Relaxed structures from a DFT study of the etch step (*Si)SiBr3 + HCl(g) → *SiH + SiBr3Cl(g) (HCl breaking the last Si-Si back bond) on Si(111), with one H on each top Si atom

They can include metastable forms, forms that only their symmetry keeps from distorting, and reference structures, such as a clean host or a free molecule. Many lattices were held, and may come from another functional. Learned potentials proposed many of the starting structures, and made any amorphous part.

A slab (3 Br, 1 Cl, 18 H and 55 Si atoms), relaxed in r2SCAN+rVV10 with the first 27 atoms held:
77
Lattice="11.531 0 0 -5.7655 9.9861 0 0 0 27.5" pbc="T T F"
H 1.922 1.11 6
H 5.765 1.11 6
H 9.609 1.11 6
H 0 4.438 6
H 3.844 4.438 6
H 7.687 4.438 6
H -1.922 7.767 6
H 1.922 7.767 6
H 5.766 7.767 6
Si 1.922 1.11 7.496
Si 5.765 1.11 7.496
Si 9.609 1.11 7.496
Si 0 4.438 7.496
Si 3.844 4.438 7.496
Si 7.687 4.438 7.496
Si -1.922 7.767 7.496
Si 1.922 7.767 7.496
Si 5.766 7.767 7.496
Si 0 0 8.28
Si 3.844 0 8.28
Si 7.687 0 8.28
Si -1.922 3.329 8.28
Si 1.922 3.329 8.28
Si 5.766 3.329 8.28
Si -3.844 6.657 8.28
Si 0 6.657 8.28
Si 3.844 6.657 8.28
Si 3.845 0.007 10.627
Si -1.92 3.33 10.62
Si 1.928 3.33 10.635
Si 5.762 3.33 10.634
Si 0.01 6.652 10.628
Si 3.846 6.654 10.636
Si 7.683 6.653 10.628
Si -5.765 9.984 10.621
Si 1.924 9.983 10.622
Si 0.002 2.218 11.396
Si 3.845 2.222 11.445
Si 7.69 2.217 11.395
Si 1.93 5.543 11.444
Si 5.763 5.543 11.442
Si -1.919 5.55 11.395
Si -3.84 8.874 11.395
Si -0.001 8.874 11.394
Si 3.846 8.877 11.41
Si -0.002 2.215 13.735
Si 7.696 2.214 13.734
Si -1.919 5.551 13.736
Si -3.837 8.872 13.733
Si -0.001 8.873 13.733
Si 3.846 2.205 13.816
Si 1.915 5.553 13.815
Si 5.779 5.552 13.812
Si 3.847 8.882 13.756
Si 1.899 1.092 14.518
Si 5.795 1.092 14.517
Si 9.612 1.114 14.511
Si -0.02 4.422 14.518
Si 7.716 4.421 14.515
Si -1.919 7.766 14.508
Si 1.92 7.793 14.524
Si 5.774 7.79 14.522
Si 3.847 4.436 14.583
H 1.826 1.046 16.006
H 5.868 1.047 16.005
H 9.611 1.146 16.003
H -0.091 4.384 16.006
H 7.787 4.383 16.004
H -1.919 7.767 16.003
H 1.896 7.868 16.011
H 5.801 7.862 16.008
Si 3.852 4.427 16.964
Br 3.853 2.388 17.829
Br 2.092 5.467 17.844
Br 5.62 5.462 17.842
Cl 3.896 9.016 18.206
H 3.931 7.734 18.287

A slab (3 Br, 1 Cl, 18 H and 55 Si atoms), relaxed in r2SCAN+rVV10 with the first 27 atoms held:
77
Lattice="11.531 0 0 -5.7655 9.9861 0 0 0 27.5" pbc="T T F"
H 1.922 1.11 6
H 5.765 1.11 6
H 9.609 1.11 6
H 0 4.438 6
H 3.844 4.438 6
H 7.687 4.438 6
H -1.922 7.767 6
H 1.922 7.767 6
H 5.766 7.767 6
Si 1.922 1.11 7.496
Si 5.765 1.11 7.496
Si 9.609 1.11 7.496
Si 0 4.438 7.496
Si 3.844 4.438 7.496
Si 7.687 4.438 7.496
Si -1.922 7.767 7.496
Si 1.922 7.767 7.496
Si 5.766 7.767 7.496
Si 0 0 8.28
Si 3.844 0 8.28
Si 7.687 0 8.28
Si -1.922 3.329 8.28
Si 1.922 3.329 8.28
Si 5.766 3.329 8.28
Si -3.844 6.657 8.28
Si 0 6.657 8.28
Si 3.844 6.657 8.28
Si 0 0 10.627
Si 7.688 0 10.628
Si -1.922 3.328 10.628
Si 1.922 3.328 10.628
Si 5.766 3.328 10.628
Si -3.842 6.657 10.627
Si -0.002 6.658 10.628
Si 3.844 6.657 10.627
Si -1.921 9.985 10.627
Si 0 2.218 11.413
Si 3.844 2.216 11.411
Si 7.688 2.219 11.415
Si -1.922 5.546 11.416
Si 1.92 5.549 11.408
Si 5.768 5.548 11.409
Si -3.843 8.876 11.412
Si 0.001 8.877 11.414
Si 3.845 8.876 11.413
Si 0 2.219 13.764
Si 3.845 2.215 13.759
Si 7.688 2.219 13.766
Si -1.922 5.546 13.767
Si 1.921 5.548 13.756
Si 5.769 5.548 13.757
Si -3.843 8.876 13.762
Si 0.002 8.875 13.765
Si 3.844 8.876 13.763
Si 1.922 1.108 14.523
Si 5.767 1.107 14.526
Si 9.611 1.108 14.525
Si 0.004 4.437 14.525
Si 3.846 4.437 14.502
Si 7.687 4.437 14.528
Si -1.92 7.766 14.525
Si 1.924 7.764 14.525
Si 5.767 7.765 14.522
H 1.923 1.106 16.019
H 5.767 1.107 16.021
H 9.612 1.107 16.021
H 0.01 4.438 16.021
H 3.843 4.438 15.991
H 7.679 4.439 16.023
H -1.922 7.767 16.02
H 1.925 7.76 16.021
H 5.769 7.765 16.018
Cl 4.033 6.13 18.389
Br 3.891 2.679 18.475
Si 4 4.533 19.64
Br 5.829 4.537 20.843
Br 2.247 4.685 20.943

A slab (3 Br, 1 Cl, 18 H and 55 Si atoms), relaxed in r2SCAN+rVV10 with the first 27 atoms held:
77
Lattice="11.531 0 0 -5.7655 9.9861 0 0 0 27.5" pbc="T T F"
H 1.922 1.11 6
H 5.765 1.11 6
H 9.609 1.11 6
H 0 4.438 6
H 3.844 4.438 6
H 7.687 4.438 6
H -1.922 7.767 6
H 1.922 7.767 6
H 5.766 7.767 6
Si 1.922 1.11 7.496
Si 5.765 1.11 7.496
Si 9.609 1.11 7.496
Si 0 4.438 7.496
Si 3.844 4.438 7.496
Si 7.687 4.438 7.496
Si -1.922 7.767 7.496
Si 1.922 7.767 7.496
Si 5.766 7.767 7.496
Si 0 0 8.28
Si 3.844 0 8.28
Si 7.687 0 8.28
Si -1.922 3.329 8.28
Si 1.922 3.329 8.28
Si 5.766 3.329 8.28
Si -3.844 6.657 8.28
Si 0 6.657 8.28
Si 3.844 6.657 8.28
Si 3.845 0.008 10.623
Si 7.69 0.002 10.627
Si 11.527 0.001 10.626
Si 1.924 3.327 10.636
Si 5.765 3.33 10.635
Si 9.609 3.322 10.624
Si 0.009 6.651 10.622
Si 3.844 6.657 10.635
Si 7.681 6.654 10.623
Si 0 2.219 11.418
Si 3.845 2.224 11.44
Si 7.688 2.219 11.419
Si -1.921 5.547 11.38
Si 1.93 5.543 11.436
Si 5.761 5.545 11.437
Si -3.841 8.876 11.384
Si -0.001 8.873 11.384
Si 3.844 8.877 11.421
Si -1.921 5.557 13.71
Si -3.835 8.873 13.717
Si -0.008 8.871 13.719
Si 0.002 2.216 13.77
Si 3.846 2.206 13.809
Si 7.691 2.22 13.769
Si 1.911 5.554 13.802
Si 5.778 5.557 13.803
Si 3.842 8.876 13.776
Si 1.913 1.082 14.526
Si 5.782 1.082 14.519
Si 9.611 1.11 14.534
Si -0.029 4.441 14.517
Si 7.719 4.445 14.519
Si -1.922 7.764 14.495
Si 1.901 7.787 14.524
Si 5.786 7.792 14.522
Si 3.846 4.44 14.564
H 1.89 0.989 16.012
H 5.816 0.995 16.005
H 9.611 1.114 16.029
H -0.116 4.48 16.004
H 7.803 4.478 16.007
H -1.921 7.747 15.988
H 1.826 7.837 16.01
H 5.86 7.848 16.008
Si 3.832 4.444 16.924
Br 2.072 3.403 17.782
Br 5.614 3.407 17.792
Br 3.852 6.483 17.786
H 4.353 1.138 18.182
Cl -1.789 9.9 18.303

A slab (3 Br, 1 Cl, 18 H and 55 Si atoms), relaxed in r2SCAN+rVV10 with the first 27 atoms held:
77
Lattice="11.531 0 0 -5.7655 9.9861 0 0 0 27.5" pbc="T T F"
H 1.922 1.11 6
H 5.765 1.11 6
H 9.609 1.11 6
H 0 4.438 6
H 3.844 4.438 6
H 7.687 4.438 6
H -1.922 7.767 6
H 1.922 7.767 6
H 5.766 7.767 6
Si 1.922 1.11 7.496
Si 5.765 1.11 7.496
Si 9.609 1.11 7.496
Si 0 4.438 7.496
Si 3.844 4.438 7.496
Si 7.687 4.438 7.496
Si -1.922 7.767 7.496
Si 1.922 7.767 7.496
Si 5.766 7.767 7.496
Si 0 0 8.28
Si 3.844 0 8.28
Si 7.687 0 8.28
Si -1.922 3.329 8.28
Si 1.922 3.329 8.28
Si 5.766 3.329 8.28
Si -3.844 6.657 8.28
Si 0 6.657 8.28
Si 3.844 6.657 8.28
Si 3.843 0.008 10.627
Si -1.921 3.33 10.62
Si 1.928 3.33 10.634
Si 5.762 3.33 10.635
Si 0.009 6.652 10.628
Si 3.845 6.654 10.636
Si 7.681 6.653 10.628
Si 1.923 9.984 10.621
Si 5.765 9.984 10.621
Si 0.001 2.218 11.395
Si 3.845 2.223 11.445
Si 7.689 2.217 11.396
Si 1.929 5.544 11.443
Si 5.762 5.544 11.443
Si -1.92 5.55 11.396
Si -3.841 8.875 11.395
Si -0.002 8.875 11.392
Si 3.844 8.877 11.409
Si -0.003 2.215 13.735
Si 7.695 2.214 13.735
Si -1.92 5.551 13.736
Si -3.84 8.873 13.735
Si -0.005 8.874 13.731
Si 3.846 2.206 13.816
Si 1.914 5.552 13.814
Si 5.777 5.553 13.813
Si 3.845 8.883 13.756
Si 1.898 1.093 14.518
Si 5.794 1.093 14.518
Si 9.612 1.115 14.513
Si -0.021 4.423 14.517
Si 7.714 4.422 14.516
Si -1.92 7.767 14.508
Si 1.916 7.793 14.517
Si 5.771 7.792 14.525
Si 3.846 4.438 14.585
H 1.825 1.049 16.006
H 5.865 1.046 16.006
H 9.613 1.143 16.005
H -0.09 4.385 16.006
H 7.788 4.382 16.004
H -1.918 7.768 16.003
H 1.884 7.865 16.004
H 5.789 7.866 16.012
Si 3.867 4.427 16.967
Br 3.841 2.39 17.835
Br 2.094 5.469 17.849
Br 5.629 5.455 17.835
H 3.315 7.749 18.223
Cl 3.711 8.973 18.273

A slab (3 Br, 1 Cl, 18 H and 55 Si atoms), relaxed in r2SCAN+rVV10 with the first 27 atoms held:
77
Lattice="11.531 0 0 -5.7655 9.9861 0 0 0 27.5" pbc="T T F"
H 1.922 1.11 6
H 5.765 1.11 6
H 9.609 1.11 6
H 0 4.438 6
H 3.844 4.438 6
H 7.687 4.438 6
H -1.922 7.767 6
H 1.922 7.767 6
H 5.766 7.767 6
Si 1.922 1.11 7.496
Si 5.765 1.11 7.496
Si 9.609 1.11 7.496
Si 0 4.438 7.496
Si 3.844 4.438 7.496
Si 7.687 4.438 7.496
Si -1.922 7.767 7.496
Si 1.922 7.767 7.496
Si 5.766 7.767 7.496
Si 0 0 8.28
Si 3.844 0 8.28
Si 7.687 0 8.28
Si -1.922 3.329 8.28
Si 1.922 3.329 8.28
Si 5.766 3.329 8.28
Si -3.844 6.657 8.28
Si 0 6.657 8.28
Si 3.844 6.657 8.28
Si 3.843 0.007 10.627
Si -1.921 3.33 10.62
Si 1.928 3.33 10.634
Si 5.762 3.331 10.635
Si 0.009 6.652 10.628
Si 3.845 6.655 10.637
Si 7.681 6.654 10.628
Si 1.923 9.984 10.622
Si 5.764 9.984 10.621
Si 0.001 2.218 11.395
Si 3.845 2.223 11.444
Si 7.689 2.218 11.396
Si 1.93 5.543 11.443
Si 5.762 5.545 11.443
Si -1.92 5.551 11.395
Si -3.842 8.875 11.396
Si -0.002 8.874 11.391
Si 3.844 8.877 11.411
Si -0.004 2.215 13.735
Si 7.695 2.215 13.735
Si -1.92 5.552 13.736
Si -3.84 8.873 13.735
Si -0.005 8.874 13.729
Si 3.845 2.206 13.816
Si 1.914 5.551 13.813
Si 5.777 5.554 13.814
Si 3.844 8.883 13.758
Si 1.898 1.093 14.518
Si 5.794 1.092 14.518
Si 9.611 1.116 14.513
Si -0.022 4.423 14.517
Si 7.714 4.423 14.516
Si -1.921 7.767 14.507
Si 1.914 7.791 14.517
Si 5.771 7.793 14.526
Si 3.847 4.437 14.585
H 1.825 1.048 16.006
H 5.866 1.045 16.005
H 9.613 1.147 16.004
H -0.091 4.385 16.005
H 7.789 4.383 16.004
H -1.918 7.768 16.003
H 1.878 7.861 16.003
H 5.792 7.867 16.013
Si 3.869 4.422 16.966
Br 3.849 2.385 17.835
Br 2.09 5.453 17.85
Br 5.626 5.456 17.838
H 3.278 7.747 18.182
Cl 3.669 8.972 18.217

A free molecule (3 Br, 1 Cl and 1 Si atoms), relaxed in r2SCAN+rVV10:
5
pbc="F F F"
Si 0.022 0.013 -0.012
Br -1.813 1.006 -0.679
Br 0.018 -2.072 -0.683
Br 0.146 0.085 2.174
Cl 1.626 0.968 -0.8
